Relaxed structures from a DFT study of interstitial F at the Frank partial of interstitial type in Si (Fd-3m)

They can include metastable forms and reference structures, such as a clean host or a free molecule. Learned potentials proposed many of the starting structures, and made any amorphous part.

The defect in the dipole's cell (FSi624, net moment 1 μB), relaxed in r2SCAN:
625
Lattice="20.0514 -20.3168 -0.0005 20.2121 20.3168 -0.0013 0 0 15.3992" pbc="T T T"
Si 25.354 -12.396 0.02
Si 18.64 -9.755 0.021
Si 14.107 -9.152 0.008
Si 20.89 -9.012 0.039
Si 14.131 -6.761 0.045
Si 25.563 6.778 0.043
Si 18.803 9.019 0.037
Si 25.589 9.171 0.005
Si 21.052 9.767 0.017
Si 14.337 12.398 0.016
Si 25.367 -10.053 0.056
Si 27.653 -9.527 0.099
Si 27.647 -7.146 0.112
Si 20.914 -6.661 0.077
Si 29.912 -6.564 0.121
Si 23.194 -5.979 0.095
Si 16.365 -5.892 0.068
Si 23.233 -3.604 0.133
Si 16.381 -3.513 0.117
Si 11.802 -2.806 0.121
Si 18.657 -2.737 0.125
Si 21.034 2.746 0.124
Si 27.877 2.818 0.116
Si 23.31 3.525 0.113
Si 16.451 3.606 0.137
Si 23.33 5.905 0.065
Si 16.496 5.981 0.097
Si 9.775 6.56 0.13
Si 18.775 6.668 0.076
Si 12.04 7.142 0.116
Si 12.037 9.524 0.098
Si 14.322 10.054 0.055
Si 29.926 -4.166 0.159
Si 25.522 -2.908 0.154
Si 18.709 -0.366 0.188
Si 20.984 0.375 0.185
Si 14.165 2.897 0.165
Si 9.757 4.164 0.176
Si 25.524 -0.488 0.252
Si 14.176 0.478 0.278
Si 11.917 -0.292 0.425
Si 27.782 0.301 0.385
F 30.704 1.019 0.451
Si 8.303 -1.341 1.474
Si 6.015 -1.139 1.599
Si 33.803 1.149 1.615
Si 19.745 -19.146 1.748
Si 35.814 -1.947 1.729
Si 33.694 -1.108 1.665
Si 5.957 1.123 1.657
Si 3.848 1.954 1.74
Si 37.809 1.985 1.731
Si 22.088 18.346 1.732
Si 19.94 19.158 1.749
Si 17.555 -15.989 1.841
Si 6.395 -4.772 1.843
Si 8.511 -3.636 1.843
Si 22.136 16.004 1.835
Si 24.116 -16.063 1.871
Si 19.752 -15.201 1.857
Si 26.44 -13.254 1.944
Si 13.083 -13.152 1.884
Si 19.748 -12.869 1.901
Si 15.267 -12.202 1.897
Si 21.984 -12.144 1.921
Si 15.269 -9.849 1.931
Si 10.804 -9.564 1.897
Si 17.498 -9.007 1.95
Si 10.863 -7.19 1.891
Si 33.33 -4.737 1.895
Si 35.625 -4.249 1.864
Si 31.609 1.572 1.908
Si 31.19 3.82 1.938
Si 6.361 4.737 1.899
Si 33.332 4.851 1.865
Si 28.83 7.21 1.896
Si 22.202 9.027 1.945
Si 28.894 9.587 1.894
Si 24.432 9.881 1.926
Si 17.71 12.153 1.916
Si 24.442 12.239 1.888
Si 19.945 12.88 1.896
Si 26.625 13.218 1.869
Si 13.249 13.254 1.941
Si 19.94 15.212 1.852
Si 28.737 -10.444 2.028
Si 22.006 -9.808 1.961
Si 24.283 -9.183 1.983
Si 30.997 -7.496 2.033
Si 24.305 -6.819 2.017
Si 17.515 -6.647 1.989
Si 26.588 -6.203 2.041
Si 12.977 -6.019 1.974
Si 19.777 -5.879 2.006
Si 12.971 -3.586 2.036
Si 19.809 -3.517 2.046
Si 15.228 -2.729 2.049
Si 24.464 2.739 2.044
Si 19.883 3.528 2.045
Si 26.716 3.603 2.034
Si 19.918 5.892 2.004
Si 26.718 6.037 1.971
Si 13.108 6.208 2.044
Si 22.18 6.664 1.986
Si 15.388 6.827 2.018
Si 8.692 7.494 2.04
Si 15.412 9.19 1.982
Si 17.688 9.817 1.958
Si 10.953 10.442 2.026
Si 26.626 -3.793 2.073
Si 28.909 -3.145 2.122
Si 22.097 -2.791 2.061
Si 22.131 -0.416 2.111
Si 17.571 0.424 2.12
Si 17.596 2.8 2.064
Si 10.792 3.156 2.135
Si 13.07 3.802 2.081
Si 15.306 -0.335 2.175
Si 24.402 0.343 2.158
Si 28.822 -0.694 2.398
Si 10.879 0.72 2.424
Si 8.83 -0.071 3.336
Si 30.844 0.062 3.442
Si 5.038 -1.931 3.546
Si 32.53 -1.588 3.605
Si 2.883 -1.162 3.647
Si 7.157 1.593 3.576
Si 34.707 1.962 3.584
Si 20.76 -18.343 3.678
Si 36.831 -1.143 3.655
Si 2.846 1.152 3.663
Si 36.846 1.172 3.666
Si 18.921 18.352 3.673
Si 20.828 -16 3.777
Si 23.046 -15.264 3.798
Si 16.472 -15.214 3.777
Si 16.426 -12.892 3.818
Si 23.075 -12.95 3.842
Si 18.641 -12.092 3.831
Si 11.949 -10.211 3.828
Si 9.713 -6.538 3.806
Si 5.19 -4.221 3.758
Si 9.736 -4.15 3.791
Si 32.245 -3.879 3.817
Si 7.444 3.879 3.82
Si 34.515 4.251 3.775
Si 29.962 6.61 3.838
Si 32.107 7.747 3.812
Si 27.746 10.244 3.821
Si 21.058 12.108 3.824
Si 27.797 12.608 3.798
Si 23.273 12.914 3.808
Si 16.617 12.957 3.837
Si 23.233 15.236 3.766
Si 16.647 15.271 3.794
Si 18.864 16.009 3.772
Si 25.355 -12.394 3.87
Si 25.37 -10.051 3.906
Si 18.643 -9.752 3.871
Si 27.655 -9.523 3.948
Si 14.108 -9.147 3.86
Si 20.893 -9.008 3.889
Si 14.131 -6.757 3.897
Si 20.918 -6.658 3.927
Si 23.198 -5.973 3.945
Si 16.365 -5.89 3.918
Si 29.918 4.239 3.855
Si 23.33 5.905 3.914
Si 16.496 5.981 3.946
Si 18.775 6.668 3.925
Si 25.562 6.779 3.893
Si 18.803 9.019 3.886
Si 25.589 9.172 3.854
Si 12.038 9.524 3.948
Si 21.052 9.767 3.866
Si 14.322 10.054 3.904
Si 14.338 12.398 3.866
Si 27.651 -7.14 3.963
Si 29.915 -6.559 3.972
Si 29.933 -4.16 4.015
Si 23.241 -3.597 3.982
Si 16.381 -3.511 3.967
Si 25.528 -2.889 4.007
Si 11.802 -2.806 3.971
Si 18.658 -2.736 3.974
Si 18.713 -0.365 4.035
Si 20.989 0.376 4.03
Si 21.035 2.747 3.973
Si 27.885 2.834 3.971
Si 14.165 2.897 4.015
Si 23.311 3.524 3.963
Si 16.451 3.606 3.986
Si 9.757 4.164 4.026
Si 9.776 6.56 3.98
Si 12.04 7.143 3.966
Si 25.521 -0.469 4.116
Si 14.175 0.478 4.127
Si 11.916 -0.292 4.274
Si 27.781 0.311 4.26
Si 8.302 -1.341 5.324
Si 6.014 -1.139 5.449
Si 31.392 1.371 5.376
Si 33.748 -1.107 5.519
Si 5.955 1.123 5.506
Si 33.682 1.154 5.456
Si 19.766 -19.149 5.607
Si 35.852 -1.947 5.59
Si 3.846 1.954 5.588
Si 37.839 1.986 5.598
Si 22.087 18.344 5.579
Si 19.939 19.156 5.595
Si 24.116 -16.063 5.721
Si 17.563 -15.988 5.695
Si 19.757 -15.2 5.709
Si 13.069 -13.191 5.728
Si 15.254 -12.219 5.745
Si 10.861 -7.184 5.743
Si 6.395 -4.773 5.692
Si 33.333 -4.735 5.744
Si 35.627 -4.247 5.716
Si 8.511 -3.636 5.693
Si 31.177 3.673 5.715
Si 6.361 4.737 5.748
Si 33.299 4.798 5.704
Si 24.442 12.24 5.738
Si 19.945 12.88 5.745
Si 26.626 13.217 5.719
Si 19.942 15.212 5.702
Si 22.137 16.002 5.685
Si 26.44 -13.254 5.793
Si 19.751 -12.868 5.752
Si 21.986 -12.144 5.771
Si 15.264 -9.862 5.78
Si 22.006 -9.808 5.811
Si 10.802 -9.557 5.752
Si 24.282 -9.184 5.833
Si 17.494 -9.013 5.799
Si 17.513 -6.651 5.838
Si 12.976 -6.016 5.825
Si 26.714 6.044 5.825
Si 22.18 6.664 5.835
Si 28.813 7.243 5.766
Si 22.202 9.027 5.794
Si 15.412 9.19 5.831
Si 28.885 9.61 5.757
Si 17.688 9.817 5.808
Si 24.431 9.881 5.776
Si 17.71 12.153 5.765
Si 13.252 13.256 5.79
Si 28.738 -10.442 5.876
Si 31 -7.494 5.882
Si 24.303 -6.821 5.867
Si 26.584 -6.205 5.89
Si 19.776 -5.881 5.855
Si 26.619 -3.797 5.923
Si 12.97 -3.584 5.886
Si 19.809 -3.518 5.894
Si 22.096 -2.791 5.909
Si 15.228 -2.728 5.899
Si 24.461 2.742 5.896
Si 17.595 2.8 5.913
Si 19.882 3.529 5.894
Si 26.714 3.608 5.888
Si 13.07 3.801 5.93
Si 19.918 5.892 5.853
Si 13.108 6.208 5.894
Si 15.388 6.827 5.868
Si 8.693 7.495 5.889
Si 10.954 10.443 5.875
Si 28.897 -3.151 5.974
Si 22.122 -0.415 5.964
Si 15.306 -0.335 6.024
Si 24.386 0.347 6.012
Si 17.571 0.425 5.967
Si 10.792 3.156 5.985
Si 28.81 -0.71 6.263
Si 10.878 0.719 6.274
Si 8.828 -0.071 7.186
Si 30.854 0.072 7.201
Si 5.037 -1.933 7.396
Si 32.533 -1.587 7.428
Si 7.155 1.593 7.426
Si 34.664 1.951 7.398
Si 20.774 -18.343 7.535
Si 2.882 -1.164 7.496
Si 36.853 -1.141 7.512
Si 2.856 1.15 7.517
Si 36.816 1.173 7.499
Si 18.936 18.352 7.529
Si 20.832 -16.001 7.629
Si 23.048 -15.263 7.649
Si 16.461 -15.221 7.624
Si 5.191 -4.222 7.609
Si 9.735 -4.147 7.643
Si 34.504 4.239 7.616
Si 23.234 15.236 7.616
Si 16.647 15.27 7.644
Si 18.864 16.009 7.623
Si 16.421 -12.898 7.665
Si 23.076 -12.95 7.693
Si 25.355 -12.395 7.719
Si 18.636 -12.096 7.68
Si 11.949 -10.221 7.674
Si 18.641 -9.755 7.72
Si 14.106 -9.152 7.708
Si 20.891 -9.011 7.739
Si 14.13 -6.761 7.745
Si 9.712 -6.534 7.659
Si 32.246 -3.875 7.663
Si 7.444 3.879 7.67
Si 29.947 4.178 7.658
Si 29.978 6.567 7.664
Si 25.558 6.781 7.746
Si 32.107 7.733 7.655
Si 18.803 9.019 7.736
Si 25.586 9.174 7.706
Si 21.053 9.766 7.716
Si 27.739 10.256 7.681
Si 21.059 12.108 7.674
Si 14.339 12.397 7.715
Si 27.793 12.617 7.654
Si 23.273 12.914 7.659
Si 16.618 12.956 7.687
Si 25.369 -10.052 7.755
Si 27.654 -9.524 7.797
Si 27.651 -7.142 7.811
Si 20.915 -6.66 7.776
Si 29.915 -6.561 7.821
Si 23.194 -5.975 7.794
Si 16.363 -5.892 7.767
Si 23.235 -3.6 7.831
Si 16.38 -3.513 7.816
Si 11.802 -2.805 7.822
Si 18.656 -2.737 7.823
Si 21.032 2.747 7.823
Si 27.885 2.823 7.818
Si 23.307 3.527 7.813
Si 16.452 3.605 7.836
Si 23.327 5.907 7.766
Si 16.497 5.981 7.796
Si 9.776 6.559 7.829
Si 18.776 6.668 7.775
Si 12.04 7.142 7.815
Si 12.038 9.523 7.796
Si 14.323 10.054 7.754
Si 29.933 -4.164 7.861
Si 25.52 -2.893 7.855
Si 18.706 -0.366 7.884
Si 20.977 0.376 7.879
Si 14.166 2.897 7.865
Si 9.757 4.163 7.875
Si 25.507 -0.472 7.964
Si 14.177 0.478 7.977
Si 11.917 -0.292 8.124
Si 27.762 0.306 8.104
Si 31.398 1.365 9.146
Si 8.3 -1.34 9.175
Si 6.012 -1.138 9.3
Si 33.745 -1.112 9.349
Si 33.684 1.15 9.295
Si 35.851 -1.949 9.434
Si 5.959 1.123 9.359
Si 3.85 1.953 9.443
Si 37.821 1.984 9.433
Si 22.091 18.345 9.433
Si 19.754 -19.148 9.451
Si 17.556 -15.991 9.541
Si 6.394 -4.771 9.546
Si 8.511 -3.635 9.545
Si 33.293 4.791 9.547
Si 22.137 16.003 9.535
Si 19.945 19.157 9.451
Si 24.117 -16.063 9.571
Si 19.752 -15.202 9.558
Si 26.44 -13.255 9.643
Si 13.066 -13.198 9.575
Si 19.747 -12.871 9.6
Si 15.251 -12.224 9.593
Si 21.983 -12.146 9.62
Si 15.261 -9.865 9.629
Si 10.802 -9.564 9.598
Si 17.491 -9.015 9.648
Si 10.862 -7.189 9.592
Si 33.33 -4.737 9.589
Si 35.626 -4.249 9.565
Si 31.176 3.654 9.554
Si 6.361 4.737 9.598
Si 28.827 7.213 9.598
Si 22.201 9.027 9.646
Si 28.891 9.589 9.598
Si 24.43 9.882 9.628
Si 17.711 12.152 9.615
Si 24.441 12.241 9.589
Si 19.946 12.88 9.596
Si 26.624 13.22 9.575
Si 13.251 13.254 9.638
Si 19.942 15.211 9.552
Si 28.738 -10.445 9.725
Si 22.003 -9.812 9.66
Si 24.279 -9.188 9.682
Si 31 -7.5 9.729
Si 24.299 -6.826 9.715
Si 17.51 -6.654 9.688
Si 26.58 -6.211 9.738
Si 12.976 -6.019 9.674
Si 19.772 -5.884 9.704
Si 12.971 -3.586 9.736
Si 19.804 -3.521 9.744
Si 15.228 -2.729 9.749
Si 24.458 2.739 9.744
Si 19.882 3.529 9.745
Si 26.713 3.602 9.731
Si 19.917 5.892 9.704
Si 26.716 6.037 9.672
Si 13.108 6.208 9.744
Si 22.179 6.665 9.687
Si 15.389 6.826 9.717
Si 8.692 7.494 9.738
Si 15.412 9.189 9.68
Si 17.688 9.816 9.657
Si 10.954 10.439 9.724
Si 26.612 -3.805 9.768
Si 28.889 -3.162 9.815
Si 22.089 -2.794 9.757
Si 22.107 -0.418 9.81
Si 17.571 0.424 9.82
Si 17.595 2.8 9.764
Si 10.792 3.156 9.835
Si 13.07 3.802 9.78
Si 15.306 -0.336 9.875
Si 24.364 0.344 9.853
Si 28.792 -0.723 10.091
Si 10.88 0.719 10.124
Si 8.831 -0.071 11.036
Si 30.857 0.055 10.962
Si 5.037 -1.929 11.248
Si 34.669 1.951 11.236
Si 32.534 -1.598 11.258
Si 36.818 1.172 11.346
Si 7.159 1.594 11.278
Si 20.761 -18.344 11.382
Si 2.881 -1.162 11.35
Si 36.844 -1.142 11.36
Si 2.847 1.152 11.366
Si 18.93 18.352 11.38
Si 20.827 -16.001 11.478
Si 23.045 -15.265 11.499
Si 16.459 -15.221 11.472
Si 23.073 -12.952 11.542
Si 16.419 -12.899 11.513
Si 18.634 -12.098 11.529
Si 11.949 -10.222 11.523
Si 9.713 -6.538 11.507
Si 5.189 -4.218 11.46
Si 9.736 -4.15 11.492
Si 32.24 -3.884 11.509
Si 7.445 3.88 11.52
Si 29.945 4.166 11.501
Si 34.501 4.238 11.46
Si 29.98 6.557 11.51
Si 32.106 7.731 11.501
Si 27.748 10.239 11.527
Si 21.058 12.109 11.526
Si 27.798 12.605 11.502
Si 23.272 12.915 11.51
Si 16.618 12.955 11.537
Si 23.233 15.237 11.467
Si 16.649 15.268 11.49
Si 18.865 16.009 11.472
Si 25.353 -12.398 11.569
Si 25.366 -10.056 11.605
Si 18.638 -9.757 11.569
Si 27.652 -9.53 11.646
Si 14.106 -9.153 11.557
Si 20.888 -9.014 11.588
Si 14.131 -6.762 11.595
Si 20.911 -6.664 11.625
Si 23.189 -5.982 11.643
Si 16.364 -5.893 11.617
Si 23.33 5.905 11.616
Si 16.496 5.981 11.646
Si 18.775 6.668 11.626
Si 25.563 6.778 11.594
Si 18.802 9.019 11.586
Si 25.589 9.171 11.556
Si 12.038 9.523 11.647
Si 21.052 9.767 11.567
Si 14.323 10.052 11.603
Si 14.339 12.395 11.562
Si 27.646 -7.15 11.658
Si 29.912 -6.572 11.667
Si 29.925 -4.179 11.699
Si 23.227 -3.607 11.679
Si 16.38 -3.514 11.666
Si 25.509 -2.906 11.7
Si 11.802 -2.806 11.671
Si 18.656 -2.738 11.674
Si 18.708 -0.366 11.738
Si 20.981 0.375 11.734
Si 21.033 2.746 11.674
Si 27.879 2.815 11.665
Si 14.165 2.897 11.715
Si 23.309 3.525 11.663
Si 16.451 3.606 11.686
Si 9.758 4.164 11.725
Si 9.776 6.56 11.679
Si 12.04 7.142 11.665
Si 25.477 -0.484 11.797
Si 14.177 0.478 11.828
Si 27.718 0.291 11.913
Si 11.917 -0.292 11.974
Si 31.403 1.38 12.879
Si 8.303 -1.341 13.024
Si 6.016 -1.138 13.15
Si 33.679 1.148 13.125
Si 33.737 -1.114 13.187
Si 5.957 1.124 13.207
Si 19.75 -19.148 13.303
Si 35.846 -1.953 13.284
Si 3.847 1.953 13.291
Si 37.817 1.984 13.283
Si 22.086 18.346 13.285
Si 19.938 19.157 13.302
Si 24.116 -16.063 13.42
Si 17.552 -15.99 13.391
Si 19.749 -15.203 13.408
Si 13.063 -13.196 13.422
Si 19.744 -12.873 13.45
Si 15.25 -12.224 13.442
Si 10.803 -9.566 13.447
Si 10.863 -7.191 13.441
Si 6.395 -4.772 13.393
Si 33.334 -4.745 13.43
Si 35.628 -4.253 13.412
Si 8.511 -3.636 13.393
Si 31.175 3.648 13.404
Si 6.361 4.737 13.448
Si 33.292 4.792 13.391
Si 24.442 12.24 13.438
Si 19.944 12.881 13.446
Si 26.625 13.218 13.42
Si 19.94 15.213 13.403
Si 22.136 16.004 13.386
Si 26.439 -13.254 13.493
Si 21.98 -12.15 13.47
Si 15.261 -9.865 13.479
Si 21.998 -9.817 13.51
Si 24.273 -9.197 13.532
Si 17.492 -9.015 13.498
Si 17.512 -6.653 13.538
Si 12.976 -6.019 13.523
Si 26.719 6.035 13.522
Si 22.18 6.664 13.536
Si 28.837 7.198 13.452
Si 22.202 9.027 13.495
Si 15.412 9.19 13.531
Si 28.897 9.578 13.452
Si 17.688 9.817 13.508
Si 24.431 9.881 13.476
Si 17.71 12.152 13.466
Si 13.251 13.248 13.486
Si 28.737 -10.444 13.576
Si 30.998 -7.497 13.58
Si 24.288 -6.839 13.565
Si 26.566 -6.235 13.587
Si 19.774 -5.884 13.555
Si 26.583 -3.841 13.615
Si 12.971 -3.587 13.586
Si 19.806 -3.52 13.595
Si 22.093 -2.794 13.61
Si 15.228 -2.729 13.599
Si 24.462 2.738 13.595
Si 17.595 2.8 13.614
Si 19.882 3.528 13.595
Si 26.715 3.602 13.579
Si 13.07 3.802 13.63
Si 19.917 5.892 13.554
Si 13.108 6.208 13.594
Si 15.388 6.827 13.568
Si 8.692 7.494 13.589
Si 10.953 10.441 13.575
Si 28.853 -3.217 13.653
Si 22.119 -0.419 13.666
Si 15.306 -0.336 13.725
Si 24.384 0.342 13.71
Si 17.57 0.424 13.67
Si 10.792 3.157 13.685
Si 28.686 -0.797 13.865
Si 10.88 0.72 13.974
Si 30.816 -0.152 14.469
Si 8.83 -0.07 14.886
Si 5.038 -1.931 15.096
Si 32.536 -1.622 15.111
Si 7.157 1.594 15.126
Si 34.647 1.974 15.066
Si 20.763 -18.343 15.231
Si 2.883 -1.162 15.198
Si 36.83 -1.139 15.211
Si 2.849 1.151 15.215
Si 36.798 1.177 15.191
Si 18.92 18.356 15.231
Si 20.828 -16.001 15.327
Si 23.045 -15.264 15.348
Si 16.459 -15.218 15.323
Si 5.19 -4.221 15.308
Si 9.736 -4.15 15.341
Si 34.493 4.257 15.313
Si 27.797 12.608 15.348
Si 23.233 15.237 15.316
Si 16.646 15.269 15.342
Si 18.861 16.011 15.322
Si 23.073 -12.951 15.392
Si 16.419 -12.895 15.363
Si 18.636 -12.096 15.379
Si 11.949 -10.223 15.372
Si 9.713 -6.538 15.355
Si 32.245 -3.906 15.353
Si 7.444 3.88 15.37
Si 29.959 4.132 15.37
Si 29.991 6.537 15.371
Si 32.111 7.729 15.354
Si 27.745 10.244 15.371
Si 21.058 12.108 15.374
Si 23.273 12.914 15.358
Si 16.617 12.955 15.388
